Relaxed crystal structures

CaTeO3 (R-3), relaxed in HSE06+D3:
{"group": "R-3", "cell": {"a": 5.569, "c": 18.413}, "sites": [["Ca", "6c", 0, 0, 0.1641], ["Te", "6c", 0, 0, 0.3864], ["O", "18f", -0.0042, 0.2973, 0.5687]]}

YSbO3 (R-3), relaxed in HSE06+D3:
{"group": "R-3", "cell": {"a": 5.575, "c": 19.105}, "sites": [["Y", "6c", 0, 0, 0.1674], ["Sb", "6c", 0, 0, 0.3904], ["O", "18f", 0.0026, 0.3135, 0.5613]]}

MgTeO3 (R-3), relaxed in HSE06+D3:
{"group": "R-3", "cell": {"a": 5.081, "c": 18.98}, "sites": [["Mg", "6c", 0, 0, 0.1664], ["Te", "6c", 0, 0, 0.3962], ["O", "18f", -0.0003, 0.3277, 0.5607]]}

MgSeO3 (R-3), relaxed in HSE06+D3:
{"group": "R-3", "cell": {"a": 4.947, "c": 18.077}, "sites": [["Mg", "6c", 0, 0, 0.1662], ["Se", "6c", 0, 0, 0.3969], ["O", "18f", -0.0005, 0.3116, 0.564]]}

MgSO3 (R-3), relaxed in HSE06+D3:
{"group": "R-3", "cell": {"a": 4.802, "c": 17.968}, "sites": [["Mg", "6c", 0, 0, 0.1673], ["S", "6c", 0, 0, 0.4009], ["O", "18f", 0.0019, 0.295, 0.5646]]}

NaSnF3 (R-3), relaxed in r2SCAN+rVV10:
{"group": "R-3", "cell": {"a": 5.361, "c": 21.734}, "sites": [["Na", "6c", 0, 0, 0.1675], ["Sn", "6c", 0, 0, 0.3876], ["F", "18f", 0.0032, 0.312, 0.559]]}

LiIO3 (R-3), relaxed in HSE06+D3:
{"group": "R-3", "cell": {"a": 5.119, "c": 17.866}, "sites": [["Li", "6c", 0, 0, 0.1641], ["I", "6c", 0, 0, 0.3905], ["O", "18f", -0.0036, 0.3179, 0.5686]]}

CsNbO3 (R-3), relaxed in r2SCAN+rVV10:
{"group": "R-3", "cell": {"a": 5.531, "c": 19.751}, "sites": [["Nb", "6c", 0, 0, 0.1581], ["Cs", "6c", 0, 0, 0.3718], ["O", "18f", -0.0046, 0.4684, 0.5606]]}

RbAsO3 (R-3), relaxed in r2SCAN+rVV10:
{"group": "R-3", "cell": {"a": 5.004, "c": 19.681}, "sites": [["As", "6c", 0, 0, 0.1659], ["Rb", "6c", 0, 0, 0.3625], ["O", "18f", -0.0012, 0.3996, 0.5537]]}

FrSbO3 (R-3), relaxed in HSE06+D3:
{"group": "R-3", "cell": {"a": 5.37, "c": 24.721}, "sites": [["Sb", "6c", 0, 0, 0.1665], ["Fr", "6c", 0, 0, 0.3821], ["O", "18f", -0.0004, 0.3995, 0.5457]]}

CsMgF3 (R-3m), relaxed in r2SCAN+rVV10:
{"group": "R-3m", "cell": {"a": 5.604, "c": 18.54}, "sites": [["Cs", "6c", 0, 0, 0.1219], ["Mg", "6c", 0, 0, 0.3354], ["F", "18h", 0.1648, 0.8352, 0.2678]]}

FrSbO3 (Fd-3m), relaxed in HSE06+D3:
{"group": "Fd-3m", "origin": 2, "cell": {"a": 10.815}, "sites": [["Sb", "16c", 0, 0, 0], ["Fr", "16d", 0.5, 0.5, 0.5], ["O", "48f", 0.3084, 0.125, 0.125]]}

FrSbO3 (P-31c), relaxed in HSE06+D3:
{"group": "P-31c", "cell": {"a": 5.372, "c": 16.425}, "sites": [["Sb", "2a", 0, 0, 0.25], ["Sb", "2c", "1/3", "2/3", 0.25], ["Fr", "4f", "1/3", "2/3", 0.5727], ["O", "12i", 0.6666, 0.7332, 0.3187]]}
